Relaxed structures from a DFT study of an O vacancy near the interface of amorphous HfO2 on amorphous In3GaZn2O8

They can include metastable forms and reference structures, such as a clean host or a free molecule. Learned potentials proposed many of the starting structures, and made any amorphous part.

A periodic cell (Ga10Hf40In30O159Zn20), relaxed in HSE06:
259
Lattice="11 0 0 0 11 0 0 0 26.6804" pbc="T T T"
O 4.229 5.677 0.265
In 1.625 9.304 0.297
O 4.789 0.036 0.469
Ga 0.829 4.039 0.736
O 3.409 8.305 0.668
In 9.62 1.78 0.947
O 10.521 5.374 0.863
Zn 4.935 1.9 1.037
O 0.416 7.767 1.099
O 6.961 5.333 1.37
O 7.459 9.68 1.399
O 8.866 7.343 1.51
Zn 6.916 7.482 1.493
In 9.613 9.38 1.811
O 0.505 2.595 1.879
O 0.681 10.245 1.906
O 1.934 5.02 1.963
In 4.731 9.561 1.98
In 3.66 6.45 2.108
Zn 7.204 0.382 2.305
In 8.848 5.28 2.28
O 3.476 2.152 2.438
Zn 5.95 4.111 2.441
Ga 0.73 6.424 2.381
O 9.216 0.399 2.489
In 1.695 0.996 2.487
O 6.335 2.231 2.477
O 9.08 3.226 2.733
O 5.321 7.643 2.715
O 3.061 10.394 3.065
O 2.122 7.308 3.245
Zn 3.01 3.813 3.344
O 4.605 5.02 3.447
O 5.768 10.671 3.525
O 10.494 5.869 3.622
Zn 4.31 0.918 3.813
In 1.536 9.153 3.849
Zn 7.716 2.416 3.937
O 10.266 9.052 3.89
In 10.898 3.543 4.008
O 7.876 5.633 4.207
O 0.589 1.401 4.315
In 9.925 0.09 4.561
In 5.732 6.583 4.665
In 9.208 7.367 4.688
O 1.814 3.957 4.829
O 7.982 0.673 4.943
O 7.234 8.088 4.854
O 3.455 1.367 5.442
In 6.621 9.929 5.352
O 7.028 3.09 5.651
O 9.749 3.73 5.695
Ga 8.041 4.665 5.844
O 3.848 6.879 5.768
O 1.857 9.087 5.904
In 1.509 1.352 6.26
In 2.574 5.257 6.264
O 6.287 5.484 6.341
O 4.725 9.719 6.377
O 10.713 0.082 6.553
O 9.847 7.972 6.565
Ga 3.413 8.417 6.663
Ga 4.222 0.443 6.844
Zn 5.467 3.588 6.846
In 7.607 1.448 6.938
Zn 0.282 9.195 7.014
O 7.44 10.381 7.233
O 5.541 1.573 7.402
O 3.788 4.199 7.517
O 8.733 5.361 7.473
O 0.973 5.562 7.498
In 10.505 4.028 7.702
O 2.707 0.411 7.865
O 0.817 2.347 7.977
Ga 9.096 7.1 7.951
O 9.041 2.312 8.109
Zn 6.463 6.01 8.157
O 3 8.113 8.498
In 10.301 0.591 8.585
O 6.339 4.042 8.806
O 7.502 7.599 8.768
O 0.521 9.761 8.925
Zn 1.35 6.673 9.039
In 7.025 9.711 9.117
O 10.339 7.038 9.31
Zn 5.386 1.321 9.394
Zn 2.093 2.079 9.421
In 4.336 4.449 9.538
In 2.633 10.002 9.454
O 4.896 10.406 9.625
O 7.248 1.19 9.762
In 8.003 3.335 9.776
O 10.007 4.259 9.827
O 5.318 6.376 9.773
O 9.064 10.039 9.763
O 3.986 2.467 9.941
O 2.682 5.641 10.217
Ga 10.509 8.79 10.305
O 10.423 1.223 10.541
In 3.726 7.407 10.561
O 2.301 0.53 10.787
Ga 9.764 5.927 10.815
O 1.247 7.867 10.78
In 6.963 7.075 11.022
O 6.558 9.088 11.131
O 1.639 3.025 11.221
O 7.976 5.285 11.185
In 8.528 0.576 11.258
O 9.125 7.677 11.375
In 10.608 3.059 11.608
O 3.469 9.129 11.612
Ga 5.08 10.124 11.576
O 8.51 2.703 11.794
Zn 0.732 0.382 11.852
In 3.566 1.953 11.973
In 2.048 4.866 12.09
O 10.836 9.676 12.117
O 4.018 4.075 12.161
O 10.863 5.254 12.196
O 5.406 0.871 12.269
O 5.305 6.822 12.506
In 1.383 8.325 12.809
Zn 8.097 4.254 12.907
O 8.031 10.664 13.004
In 9.134 8.79 13.133
O 10.85 1.524 13.189
Ga 4.984 5.169 13.22
O 2.262 6.484 13.482
O 2.665 1.021 13.636
O 5.185 9.846 13.705
O 6.416 4.172 13.755
O 10.697 7.56 13.947
O 1.244 3.929 13.965
Zn 5.822 8.019 13.996
O 7.699 7.766 14.141
Hf 6.379 0.379 14.178
O 9.256 4.655 14.417
Hf 0.083 5.648 14.38
Zn 3.385 10.364 14.399
Zn 9.84 0.749 14.72
Hf 1.23 2.07 14.682
O 2.247 8.778 14.753
O 4.359 5.325 14.997
O 5.244 1.933 15.077
O 8.126 0.378 15.357
Hf 3.132 6.955 15.4
O 0.544 10.99 15.437
Zn 8.294 6.713 15.573
O 10.478 2.451 15.708
Hf 5.873 3.913 15.697
O 4.87 8.003 15.728
O 1.538 5.818 15.978
O 5.899 10.77 16.217
O 2.513 2.428 16.258
O 7.544 2.784 16.283
O 10.035 5.97 16.287
Hf 9.272 3.888 16.383
O 6.961 5.444 16.402
O 3.184 10.715 16.397
Hf 1.383 9.746 16.68
Hf 4.378 1.263 16.811
O 7.598 7.9 17.11
Hf 7.815 0.879 17.251
Hf 5.814 8.948 17.265
O 4.821 3.444 17.367
O 2.497 7.804 17.369
O 10.82 8.283 17.365
O 0.096 4.114 17.675
Hf 0.617 6.429 17.671
O 9.503 10.64 17.659
Hf 1.946 3.297 17.939
O 8.531 4.571 18.197
O 5.985 1.294 18.296
O 9.214 2.005 18.274
Hf 9.039 8.777 18.329
Hf 7.014 5.982 18.39
O 5.247 7.282 18.402
O 7.254 10.049 18.527
O 1.327 10.637 18.507
O 3.392 1.925 18.661
O 4.614 9.77 18.764
O 2.213 5.134 18.86
O 0.886 2.071 19.12
Hf 10.457 0.486 19.282
Hf 3.592 8.106 19.306
Hf 5.236 2.983 19.386
Hf 9.938 3.609 19.417
O 10.594 5.902 19.486
O 8.265 7.158 19.491
O 5.878 4.894 19.616
O 1.618 7.609 19.895
O 10.139 9.328 19.921
Hf 2.532 0.67 20.059
Hf 6.29 0.042 20.164
O 6.804 2.303 20.51
O 4.546 1.084 20.718
O 9.824 1.918 20.697
O 8.602 4.488 20.67
Hf 1.327 5.638 20.654
O 2.879 9.71 20.705
O 0.67 0.115 21
O 4.111 3.646 20.976
O 8.047 10.861 21.019
O 0.323 3.964 21.063
Hf 9.249 6.318 21.133
O 4.292 7.376 21.166
Hf 0.717 9.035 21.235
O 2.251 1.937 21.669
O 5.907 9.683 21.712
Hf 4.522 5.357 21.843
O 0.082 6.903 21.92
Hf 7.528 3.43 22.016
Hf 0.27 2.062 22.102
O 8.034 7.582 22.09
O 2.471 5.79 22.266
O 6.431 5.176 22.428
Hf 4.016 9.222 22.415
Hf 8.009 9.564 22.519
Hf 4.096 2.162 22.616
O 10.126 9.347 22.718
O 1.991 8.598 22.817
O 8.908 5.283 23.01
O 3.911 0.104 23.051
O 6.174 2.289 23.165
O 8.912 2.561 23.252
O 4.109 4.121 23.446
O 0.522 0.654 23.662
Hf 1.404 6.887 23.747
O 0.453 3.212 23.788
Hf 7.412 6.552 23.844
O 7.254 8.56 24.246
O 8.543 10.854 24.154
O 4.139 8.986 24.488
O 3.327 1.952 24.599
Hf 9.758 4.191 24.555
Hf 10.459 10.167 24.598
Hf 7.511 1.665 24.661
O 0.021 5.864 24.849
O 2.938 6.305 24.826
O 6.109 0.155 24.897
O 5.741 6.018 24.87
Hf 4.084 0.039 25.133
O 0.577 8.418 25.17
Hf 1.131 1.808 25.254
O 7.955 3.542 25.346
Hf 3.784 4.257 25.441
O 8.524 6.143 25.457
Hf 4.473 7.38 25.775
O 2.232 0.016 25.955
Hf 7.323 9.845 26.008
O 10.753 0.52 26.121
O 9.3 9.091 26.12
O 10.553 3.067 26.158
O 2.102 3.503 26.196
O 5.25 3.223 26.31
Zn 6.692 4.675 26.267
Hf 10.114 7.094 26.312
O 7.93 0.953 26.555
O 6.048 8.318 26.578

A periodic cell (Ga20Hf80In60O319Zn40, charge +2), relaxed in HSE06:
519
Lattice="11 11 0 -11 11 0 0 0 26.6804" pbc="T T T"
O 5.173 14.396 0.078
In -9.278 9.33 0.179
O 4.305 5.61 0.271
O 4.346 16.942 0.334
In 1.734 9.151 0.357
O -6.015 11.149 0.539
O 4.092 11.096 0.524
Ga 0.85 4.045 0.704
O 3.55 8.255 0.692
O -7.527 8.394 0.703
Ga 0.833 15.139 0.775
In -1.362 1.768 0.937
O -0.466 5.362 0.895
O -0.495 16.489 0.948
In -1.311 12.855 0.964
O 0.435 7.745 1.128
Zn 4.758 12.805 1.083
Zn -5.901 13.014 1.065
O 0.391 18.87 1.119
O 6.776 9.865 1.273
O -3.951 5.377 1.407
Zn -4.06 7.464 1.423
O -3.502 9.707 1.428
O -3.984 16.338 1.393
O -2.1 7.363 1.546
Zn 6.862 7.45 1.509
O -2.195 18.492 1.657
In -1.34 9.385 1.791
In -1.211 20.388 1.778
O 0.587 2.566 1.868
O 1.962 5.017 1.939
In -6.123 9.604 1.93
O 0.786 10.224 1.9
O -10.228 10.278 1.873
In -9.024 11.995 1.902
In 4.763 9.622 2.025
O 0.574 13.686 1.961
Zn 5.756 15.098 2.035
O 1.945 16.146 1.957
In 3.7 6.432 2.084
In 3.666 17.636 2.126
Zn -3.736 11.456 2.244
Zn 7.151 11.469 2.235
In -2.115 5.262 2.339
In -2.128 16.322 2.339
Ga 0.75 6.392 2.387
O 9.145 11.276 2.406
O -7.395 13.215 2.42
Ga 0.732 17.523 2.41
O -1.697 11.417 2.491
In 1.731 12.002 2.47
O 6.31 13.246 2.45
O -4.523 13.324 2.482
Zn -4.995 15.172 2.521
O 3.447 13.182 2.584
O -1.87 3.168 2.747
O -5.601 7.715 2.738
O 5.318 7.644 2.768
O -1.845 14.265 2.779
O -7.849 10.481 2.931
O 2.152 7.304 3.214
O 3.078 10.405 3.163
Zn 3.023 3.821 3.311
Zn 3.04 14.937 3.307
O 4.648 16.081 3.324
O 2.105 18.436 3.26
O 4.623 5.033 3.479
O -5.183 10.762 3.519
O -0.495 5.935 3.639
O 5.739 10.757 3.617
O -0.507 16.987 3.654
In 1.576 20.34 3.713
In 1.544 9.137 3.788
Zn -6.735 11.906 3.838
O -0.696 9.094 3.892
Zn 4.259 11.932 3.946
Zn 7.611 13.481 3.908
O -0.688 20.127 3.893
In -0.037 3.36 3.998
Zn -3.218 13.455 3.979
In -0.031 14.515 4.018
O -3.072 5.646 4.246
O -3.116 16.658 4.233
O 0.611 1.296 4.298
O 0.643 12.336 4.331
In -1.07 11.112 4.546
In 9.896 11.135 4.515
In -5.206 6.56 4.604
In 5.733 6.628 4.683
In -1.765 7.38 4.663
In -1.783 18.431 4.654
O 1.819 4.003 4.761
O -3.716 8.118 4.82
O 7.259 8.144 4.823
O 1.835 15.065 4.773
O -2.986 11.705 4.948
O 7.984 11.721 4.914
In -4.376 9.945 5.302
In 6.606 9.967 5.35
O -7.558 12.332 5.481
O -1.207 3.692 5.65
O 3.439 12.347 5.586
O 3.829 17.916 5.644
O 3.807 6.913 5.702
O -3.947 14.12 5.678
O 7.039 14.114 5.669
O -1.218 14.707 5.663
O 1.819 9.212 5.825
O -9.151 9.326 5.759
Ga -2.913 4.659 5.855
Ga -2.931 15.688 5.861
In 2.579 5.259 6.232
In -9.5 12.12 6.245
O -4.686 5.533 6.333
O -6.27 9.727 6.295
In 1.512 12.139 6.313
In 2.598 16.301 6.258
O 4.726 9.707 6.386
O -4.689 16.548 6.35
Ga -7.645 8.472 6.506
O -0.34 11.026 6.531
O 10.624 11.024 6.521
O -1.118 18.92 6.542
O -1.129 7.909 6.551
Ga 3.353 8.454 6.595
Ga -6.768 11.417 6.886
In 7.623 12.453 6.929
Zn -5.504 14.61 6.873
Zn 5.497 14.603 6.882
Zn 0.279 9.146 7.017
Ga 4.238 11.401 6.977
In -3.399 12.44 6.955
Zn 0.302 20.168 6.968
O -3.574 10.37 7.191
O 7.45 10.386 7.204
O -5.457 12.581 7.381
O 5.564 12.576 7.407
O 3.824 4.265 7.498
O -2.203 5.292 7.469
O 1.006 5.513 7.498
O 3.831 15.278 7.509
O -2.209 16.316 7.47
O 1.003 16.518 7.504
In -0.434 3.964 7.67
In -0.444 14.981 7.685
O 0.838 2.241 7.917
Ga -1.863 7.023 7.946
O -8.277 11.294 7.902
Ga -1.861 18.05 7.943
O 2.704 11.275 7.955
O 0.826 13.255 7.954
O -1.929 2.308 8.072
O -1.932 13.304 8.068
Zn -4.652 6.053 8.158
Zn -4.628 17.054 8.18
O 2.822 19.105 8.239
O 2.845 8.088 8.329
In -0.726 11.571 8.582
In 10.29 11.567 8.565
O -3.474 7.547 8.736
O 7.527 7.567 8.736
O -4.673 15.083 8.798
O 6.328 15.083 8.81
O 0.455 9.758 8.887
O 0.471 20.755 8.862
Zn 1.463 6.709 9.001
Zn 1.464 17.728 8.994
In -3.982 9.65 9.071
In 7.024 9.672 9.083
O -0.6 7.016 9.295
O -0.609 18.02 9.297
Zn -5.593 12.317 9.393
Zn 5.43 12.345 9.428
Zn -8.872 12.924 9.355
Zn 2.114 12.931 9.393
In 4.302 4.463 9.545
In -8.388 9.787 9.512
In 2.585 9.783 9.563
O -5.992 10.386 9.564
O 5.01 10.409 9.573
In 4.301 15.463 9.556
In -2.979 3.36 9.748
O -1.983 10.037 9.737
O 9.032 10.035 9.736
O -3.725 12.263 9.714
O 7.292 12.262 9.738
In -2.993 14.359 9.749
O -0.96 4.229 9.798
O -5.739 6.415 9.826
O 5.271 6.406 9.836
O -0.978 15.229 9.799
O -7.018 13.454 9.889
O 3.975 13.454 9.903
O 2.66 5.654 10.266
Ga -0.517 8.79 10.279
O 2.652 16.652 10.258
Ga -0.508 19.797 10.264
O -0.571 1.185 10.52
O -0.595 12.184 10.534
O 1.308 8.03 10.739
O -8.684 11.44 10.743
O 1.311 19.027 10.716
Ga -1.199 5.895 10.785
O 2.304 11.444 10.778
Ga -1.214 16.899 10.784
In -4.002 7.045 10.972
In 6.998 7.054 10.987
In 3.78 7.192 11.109
O -4.365 9.062 11.146
O 6.621 9.063 11.145
In 3.771 18.181 11.127
O 1.656 2.959 11.191
O -2.991 5.263 11.16
In -2.513 11.577 11.243
In 8.526 11.577 11.246
O 1.635 13.956 11.206
O -3.006 16.262 11.162
O -1.843 7.654 11.338
O -1.853 18.654 11.34
O -7.435 9.144 11.536
Ga -5.843 10.121 11.525
Ga 5.154 10.13 11.524
In -0.381 3.018 11.575
O 3.564 9.145 11.557
In -0.404 14.019 11.582
O -2.471 2.7 11.773
Zn -10.246 11.368 11.843
O -2.496 13.697 11.769
Zn 0.731 11.371 11.855
In -7.433 12.909 11.921
In 3.555 12.913 11.941
O 4.047 4.061 12.116
In 2.04 4.778 12.115
O -0.212 9.678 12.111
O 4.028 15.057 12.117
In 2.018 15.784 12.111
O -0.211 20.678 12.101
O -0.119 5.231 12.177
O -5.574 11.864 12.228
O 5.419 11.872 12.229
O -0.148 16.22 12.18
O -5.598 6.744 12.539
O 5.393 6.761 12.557
In 1.318 8.32 12.81
In 1.307 19.307 12.791
Zn -2.946 4.209 12.895
Zn -2.953 15.208 12.895
O -2.959 10.691 13.017
O 8.03 10.673 12.995
In -1.892 8.79 13.094
In -1.894 19.781 13.099
O -0.138 1.52 13.168
O 2.584 6.593 13.215
O -0.166 12.511 13.177
O 2.594 17.59 13.176
Ga 4.976 5.102 13.266
Ga 4.968 16.094 13.263
O -8.35 12.017 13.586
O 2.642 12.009 13.606
O -5.795 9.841 13.685
O 5.201 9.854 13.698
O -4.604 15.101 13.793
O 6.398 15.104 13.782
O -0.305 7.489 13.885
O -0.311 18.477 13.873
O 1.254 3.937 13.966
Zn -5.137 8.031 13.981
Zn 5.866 8.048 14.015
O 1.227 14.941 13.959
O 7.724 7.742 14.146
O -3.274 7.753 14.13
Hf -4.623 11.382 14.208
Hf 6.37 11.4 14.184
Zn -7.626 10.355 14.33
O -1.794 4.605 14.413
Hf -0.012 5.576 14.367
Zn 3.386 10.364 14.375
O -1.837 15.593 14.436
Hf -0.057 16.569 14.384
Hf 1.232 2.037 14.697
O 2.226 8.774 14.701
Zn -1.192 11.747 14.719
Zn 9.829 11.741 14.694
Hf 1.205 13.048 14.68
O 2.23 19.763 14.658
O 4.33 5.293 15.013
O 4.322 16.291 15.006
O -5.785 12.899 15.108
O 5.22 12.925 15.083
Hf 3.156 6.983 15.345
O 8.111 11.407 15.346
Hf 3.122 17.981 15.343
O -10.472 10.974 15.405
O 0.524 10.982 15.438
O -2.891 11.383 15.399
Zn -2.702 6.717 15.585
Zn -2.758 17.687 15.613
O -0.526 2.45 15.679
O -6.112 7.956 15.682
O 4.876 8.009 15.71
O -0.544 13.461 15.673
Hf -5.16 14.869 15.749
Hf 5.841 14.902 15.748
O 1.5 5.914 15.845
O 1.468 16.891 15.823
O -5.108 10.735 16.202
O 5.899 10.784 16.219
O 2.485 13.38 16.239
O -0.977 5.935 16.264
O -7.863 10.706 16.303
O -8.5 13.42 16.262
O 7.514 13.783 16.324
O -1.023 16.931 16.286
Hf -1.742 3.855 16.409
O -4.033 5.437 16.39
O 3.174 10.695 16.367
O -3.504 13.758 16.355
Hf -1.766 14.853 16.448
O -4.087 16.419 16.45
Hf -9.63 9.728 16.679
Hf 1.388 9.742 16.683
Hf -6.63 12.168 16.846
Hf 4.363 12.258 16.828
O -3.338 7.908 17.096
O 7.575 7.891 17.114
Hf -5.174 8.893 17.204
O 2.494 7.805 17.327
Hf 5.806 8.968 17.272
Hf -3.188 11.867 17.317
Hf 7.795 11.882 17.253
O 2.473 18.806 17.255
O -0.207 19.279 17.325
O -0.184 8.26 17.426
O -6.213 14.419 17.412
O 4.724 14.405 17.352
O 0.155 4.109 17.646
Hf 0.626 6.394 17.628
O 0.09 15.106 17.632
Hf 0.652 17.43 17.64
O -1.499 10.637 17.709
O 9.47 10.647 17.66
Hf 1.96 14.302 17.91
Hf 2.002 3.277 17.964
O -2.381 4.613 18.201
O -1.743 13.037 18.246
O -1.776 2.032 18.254
O -5.019 12.225 18.336
O 5.971 12.312 18.312
O -2.49 15.576 18.259
Hf -1.961 19.766 18.306
Hf -3.932 5.988 18.367
O -5.683 7.335 18.434
O 5.235 7.305 18.388
Hf -1.949 8.771 18.4
Hf -4.022 16.986 18.428
O -6.476 9.846 18.541
O 7.228 10.048 18.517
O -9.726 10.645 18.485
O 1.341 10.631 18.507
O -3.754 9.984 18.55
O 4.571 9.795 18.729
O -7.615 12.839 18.65
O 3.373 12.929 18.687
O 2.188 16.149 18.712
O 2.223 5.171 18.821
O 0.891 2.074 19.143
O 0.896 13.101 19.123
Hf -0.474 11.525 19.25
Hf 3.578 8.123 19.276
Hf 10.411 11.497 19.287
Hf -1.017 3.624 19.425
Hf -7.349 8.113 19.425
Hf -5.736 13.934 19.407
Hf -0.992 14.652 19.43
O 6.048 15.743 19.416
O -0.389 5.886 19.497
O -2.704 7.157 19.534
Hf 5.197 13.989 19.451
O -0.321 16.913 19.479
O -2.718 18.147 19.475
O -5.241 15.968 19.679
O 1.559 18.69 19.757
O 1.616 7.638 19.895
O -0.884 20.305 19.917
Hf -8.521 11.629 20.048
O -0.939 9.43 20.056
Hf -5.066 10.63 20.061
Hf 2.568 11.691 20.107
Hf 6.31 11.086 20.159
O 6.795 13.241 20.539
O -4.157 13.527 20.518
Hf 1.352 5.656 20.637
Hf 1.546 16.762 20.629
O -1.171 1.948 20.701
O -2.35 4.453 20.727
O 2.891 9.711 20.715
O -6.441 12.016 20.686
O -1.17 12.902 20.702
O -2.279 15.518 20.737
O 3.663 17.52 20.684
O -8.278 9.702 20.763
O 4.54 12.09 20.754
O -5.93 8.998 20.927
O 8.101 10.865 20.949
O -6.936 14.563 20.926
O -10.402 11.13 20.998
O 0.723 11.154 21.008
O 0.453 15.013 20.995
O 0.408 3.943 21.057
O 4.322 7.391 21.113
Hf -1.668 17.36 21.096
Hf -1.74 6.306 21.162
O 4.355 14.702 21.221
Hf 0.699 20.032 21.202
Hf 0.796 9.072 21.251
O -3.641 10.597 21.432
Hf 4.571 5.333 21.683
O 5.947 9.71 21.692
O -8.712 12.83 21.71
O 2.288 12.995 21.692
O 0.098 6.877 21.939
O 0.143 17.972 21.881
Hf 7.439 14.445 22.003
Hf -3.453 14.497 22.037
Hf 0.31 2.053 22.066
O -2.881 7.64 22.135
Hf 0.294 13.178 22.073
O -2.939 18.597 22.053
O 2.536 5.788 22.218
Hf 4.396 16.5 22.299
O -4.585 5.198 22.428
Hf 4.067 9.18 22.392
O -4.554 16.239 22.386
Hf 8.024 9.569 22.452
O 2.263 16.606 22.542
Hf -7.097 9.172 22.62
Hf -6.822 13.123 22.575
Hf -2.632 9.566 22.72
Hf 4.089 13.172 22.7
O -0.885 20.377 22.744
O 2.044 8.543 22.817
O -0.612 9.419 22.856
O 1.975 19.566 22.858
O -2.067 16.379 23.044
O -2.159 5.327 23.064
O -6.757 11.073 23.121
O 3.933 11.068 23.052
O -4.754 13.318 23.217
O -2.191 2.585 23.273
O -6.178 7.429 23.296
O 6.135 13.274 23.252
O -2.033 13.631 23.275
O -6.838 15.088 23.353
O 0.56 0.624 23.698
Hf 1.406 6.829 23.747
O 0.492 11.839 23.666
O 4.041 15.044 23.729
O 0.397 3.185 23.768
Hf -3.7 6.605 23.795
O 0.444 14.376 23.789
Hf -3.601 17.58 23.811
Hf 1.366 17.861 23.807
O 7.232 8.589 24.173
O 8.455 10.868 24.155
O -3.574 8.649 24.287
O -2.239 10.916 24.313
O 4.237 8.875 24.439
Hf -1.285 4.162 24.523
O -7.722 12.957 24.518
Hf -1.285 15.275 24.575
Hf -0.608 21.217 24.597
Hf -3.397 12.689 24.662
Hf 7.467 12.665 24.709
O 3.179 12.788 24.697
O 5.735 5.904 24.82
O 2.943 6.227 24.845
Hf -0.169 10.226 24.761
O 0.011 5.763 24.859
O -7.246 9.299 24.863
O -0.031 16.952 24.942
O -5.229 5.857 25.01
O -4.781 11.17 24.952
O 2.848 17.364 25.031
Hf 3.9 10.918 25.118
O 5.967 11.186 25.136
Hf 1.136 1.855 25.246
O 0.56 8.215 25.168
Hf 1.124 13.051 25.183
O 0.527 19.531 25.227
Hf 3.823 4.237 25.337
Hf -6.8 11.213 25.264
O 1.93 10.424 25.44
O -3.016 14.562 25.395
O -3.019 3.493 25.455
O -2.534 6.229 25.458
O -2.515 17.203 25.488
Hf -6.473 7.499 25.601
Hf 4.534 7.293 25.741
Hf 3.849 15.466 25.683
Hf 7.244 9.795 25.954
Hf -3.531 9.907 26.033
O -0.18 0.506 26.143
O -0.425 3.065 26.172
O 2.13 3.527 26.165
O -1.505 9.2 26.243
O -0.06 11.741 26.241
O -5.72 14.172 26.217
O -0.424 14.253 26.221
O -1.761 20.16 26.24
Zn -4.108 4.834 26.265
Hf -0.875 7.056 26.298
O 2.149 14.606 26.272
Zn -4.325 15.688 26.276
O -8.623 11.388 26.432
Hf -0.939 18.147 26.354
O 6.216 8.066 26.45
O -4.898 8.386 26.52
O 7.982 11.936 26.576
O -3.002 12.02 26.637
